Relaxed surfaces of W7Mo (Im-3m)

Miller indices refer to the conventional cell with roughly a = 6.4 Å. A slab's termination, or an adsorbate's site, needn't be the most stable one. Unless it was free, the lattice is the bulk crystal's, which may come from another functional.

A (110) slab with H added as an adsorbate (HMo4W28), relaxed in RPBE with the first 16 atoms held:
33
Lattice="3.6894 5.2176 0 -7.3788 5.2176 0 0 0 21.5179" pbc="T T F"
W 0 0 6.206
Mo -3.689 2.609 6.19
W -0.922 2.609 6.208
Mo 1.845 2.609 6.19
W -4.612 5.218 6.208
W -1.845 5.218 6.206
W 0.922 5.218 6.208
W -2.767 7.826 6.208
W -1.845 1.304 8.379
W 0.922 1.304 8.379
W -5.534 3.913 8.379
W -2.767 3.913 8.379
W 0 3.913 8.379
W 2.767 3.913 8.379
W -3.689 6.522 8.379
W -0.922 6.522 8.379
W -3.69 2.61 10.649
W -4.611 5.217 10.646
W 0.929 5.213 10.645
W -5.532 7.825 10.646
W -2.766 7.825 10.646
Mo -3.69 10.43 10.648
W -0.921 2.608 10.651
Mo -1.847 5.217 10.651
W -2.783 3.924 12.831
W 0.026 3.916 12.848
W -6.432 6.5 12.816
W -3.684 6.517 12.838
W -0.932 6.525 12.819
W 1.844 6.497 12.847
W -4.611 9.13 12.824
W -1.836 9.123 12.837
H -1.473 3 13.901

A (110) slab with H added as an adsorbate (HMo4W28), relaxed in RPBE with the first 16 atoms held:
33
Lattice="3.6894 5.2176 0 -7.3788 5.2176 0 0 0 21.5179" pbc="T T F"
W -1.848 1.307 6.194
W 0.922 1.304 6.203
W -5.531 3.911 6.194
W -2.767 3.914 6.203
W 0.003 3.911 6.194
W 2.767 3.914 6.203
W -3.693 6.524 6.194
W -0.923 6.521 6.203
Mo 0 0 8.379
W -3.689 2.609 8.379
W -0.922 2.609 8.379
W 1.845 2.609 8.379
W -4.612 5.218 8.379
Mo -1.845 5.218 8.379
W 0.922 5.218 8.379
W -2.767 7.826 8.379
W -1.849 1.309 10.648
W -2.766 3.914 10.646
W 0.001 3.91 10.649
W -3.69 6.524 10.645
W -0.922 6.521 10.648
W -4.607 9.127 10.645
W -1.842 9.126 10.646
W 0.923 1.304 10.652
W -0.944 2.62 12.825
W -4.581 5.199 12.809
W -1.835 5.216 12.826
W 0.914 5.223 12.813
W -2.772 7.827 12.817
Mo 0.003 7.822 12.849
W -3.68 10.42 12.837
Mo -5.507 7.831 12.857
H 0.328 1.675 13.91

A (110) slab with N added as an adsorbate (Mo4NW28), relaxed in RPBE with the first 16 atoms held:
33
Lattice="3.6894 5.2176 0 -7.3788 5.2176 0 0 0 21.5179" pbc="T T F"
W -1.848 1.307 6.194
W 0.922 1.304 6.203
W -5.531 3.911 6.194
W -2.767 3.914 6.203
W 0.003 3.911 6.194
W 2.767 3.914 6.203
W -3.693 6.524 6.194
W -0.923 6.521 6.203
Mo 0 0 8.379
W -3.689 2.609 8.379
W -0.922 2.609 8.379
W 1.845 2.609 8.379
W -4.612 5.218 8.379
Mo -1.845 5.218 8.379
W 0.922 5.218 8.379
W -2.767 7.826 8.379
W -1.849 1.307 10.644
W -5.533 3.913 10.639
W -0.003 3.915 10.6
W -3.692 6.524 10.637
W 0.918 1.308 10.662
W -2.758 3.913 10.666
W 2.762 3.916 10.662
W -0.919 6.513 10.666
Mo 1.839 2.612 12.806
W -4.61 5.197 12.821
W -1.842 5.216 12.83
W -2.747 7.832 12.821
W -0.917 2.607 12.874
Mo -3.778 2.672 12.874
W -7.338 5.189 12.863
W 0.926 5.213 12.874
N -1.5 1.06 13.967

A (110) slab with N added as an adsorbate (Mo4NW28), relaxed in RPBE with the first 16 atoms held:
33
Lattice="3.6894 5.2176 0 -7.3788 5.2176 0 0 0 21.5179" pbc="T T F"
W 0 0 6.206
Mo -3.689 2.609 6.19
W -0.922 2.609 6.208
Mo 1.845 2.609 6.19
W -4.612 5.218 6.208
W -1.845 5.218 6.206
W 0.922 5.218 6.208
W -2.767 7.826 6.208
W -1.845 1.304 8.379
W 0.922 1.304 8.379
W -5.534 3.913 8.379
W -2.767 3.913 8.379
W 0 3.913 8.379
W 2.767 3.913 8.379
W -3.689 6.522 8.379
W -0.922 6.522 8.379
Mo 0 0 10.586
W -3.689 2.609 10.641
W 1.845 2.609 10.637
W -0.916 2.605 10.664
W -4.617 5.222 10.664
Mo -1.845 5.218 10.653
W 0.928 5.213 10.664
W -2.773 7.83 10.664
W -1.85 1.308 12.821
W -5.529 3.91 12.821
W -2.751 3.936 12.821
W -0.938 6.499 12.821
W 0.907 1.283 12.865
W -0.023 3.93 12.877
W 2.782 3.935 12.865
W -3.666 6.506 12.877
N 1.845 2.609 13.967

A (110) slab with O added as an adsorbate (Mo4OW28), relaxed in RPBE with the first 16 atoms held:
33
Lattice="3.6894 5.2176 0 -7.3788 5.2176 0 0 0 21.5179" pbc="T T F"
W -1.848 1.307 6.194
W 0.922 1.304 6.203
W -5.531 3.911 6.194
W -2.767 3.914 6.203
W 0.003 3.911 6.194
W 2.767 3.914 6.203
W -3.693 6.524 6.194
W -0.923 6.521 6.203
Mo 0 0 8.379
W -3.689 2.609 8.379
W -0.922 2.609 8.379
W 1.845 2.609 8.379
W -4.612 5.218 8.379
Mo -1.845 5.218 8.379
W 0.922 5.218 8.379
W -2.767 7.826 8.379
W -5.532 3.912 10.628
W -0.01 3.921 10.629
W -3.695 6.526 10.636
W -1.849 1.307 10.66
W 0.914 1.311 10.658
W -2.761 3.916 10.659
W 2.758 3.919 10.658
W -0.923 6.515 10.659
Mo 1.844 2.609 12.813
Mo -3.794 2.683 12.835
W -7.339 5.189 12.838
W -4.623 5.228 12.816
W -1.827 5.205 12.83
W -2.781 7.834 12.816
W -0.933 2.628 12.875
W 0.9 5.222 12.875
O -1.345 0.951 14.044

A (110) slab with O added as an adsorbate (Mo4OW28), relaxed in RPBE with the first 16 atoms held:
33
Lattice="3.6894 5.2176 0 -7.3788 5.2176 0 0 0 21.5179" pbc="T T F"
W -1.848 1.307 6.194
W 0.922 1.304 6.203
W -5.531 3.911 6.194
W -2.767 3.914 6.203
W 0.003 3.911 6.194
W 2.767 3.914 6.203
W -3.693 6.524 6.194
W -0.923 6.521 6.203
Mo 0 0 8.379
W -3.689 2.609 8.379
W -0.922 2.609 8.379
W 1.845 2.609 8.379
W -4.612 5.218 8.379
Mo -1.845 5.218 8.379
W 0.922 5.218 8.379
W -2.767 7.826 8.379
W -5.532 3.911 10.626
W 0.015 3.902 10.628
W -3.688 6.521 10.637
W -1.846 1.305 10.66
W 0.923 1.311 10.661
W -2.755 3.907 10.657
W 2.761 3.911 10.661
W -0.912 6.513 10.657
W -7.283 5.15 12.805
W -4.588 5.202 12.813
W -1.838 5.213 12.796
W -2.745 7.809 12.813
Mo -3.736 2.642 12.856
W -0.908 2.593 12.89
Mo 1.818 2.627 12.85
W 0.942 5.21 12.89
O -2.328 1.646 14.054

A (110) slab with O added as an adsorbate (Mo4OW28), relaxed in RPBE with the first 16 atoms held:
33
Lattice="3.6894 5.2176 0 -7.3788 5.2176 0 0 0 21.5179" pbc="T T F"
W 0 0 6.206
Mo -3.689 2.609 6.19
W -0.922 2.609 6.208
Mo 1.845 2.609 6.19
W -4.612 5.218 6.208
W -1.845 5.218 6.206
W 0.922 5.218 6.208
W -2.767 7.826 6.208
W -1.845 1.304 8.379
W 0.922 1.304 8.379
W -5.534 3.913 8.379
W -2.767 3.913 8.379
W 0 3.913 8.379
W 2.767 3.913 8.379
W -3.689 6.522 8.379
W -0.922 6.522 8.379
W -3.687 2.607 10.637
Mo -7.363 5.206 10.631
Mo -1.847 5.219 10.628
W -0.914 2.601 10.656
W -4.618 5.215 10.657
W 0.933 5.212 10.656
W -5.533 7.826 10.664
W -2.766 7.833 10.657
W -1.845 1.304 12.804
W -5.551 3.925 12.839
W -2.752 3.898 12.822
W -0.04 3.942 12.847
W -3.594 6.455 12.813
W -0.903 6.513 12.822
W -6.441 6.506 12.887
W -4.592 9.121 12.887
O 1.332 2.971 14.058
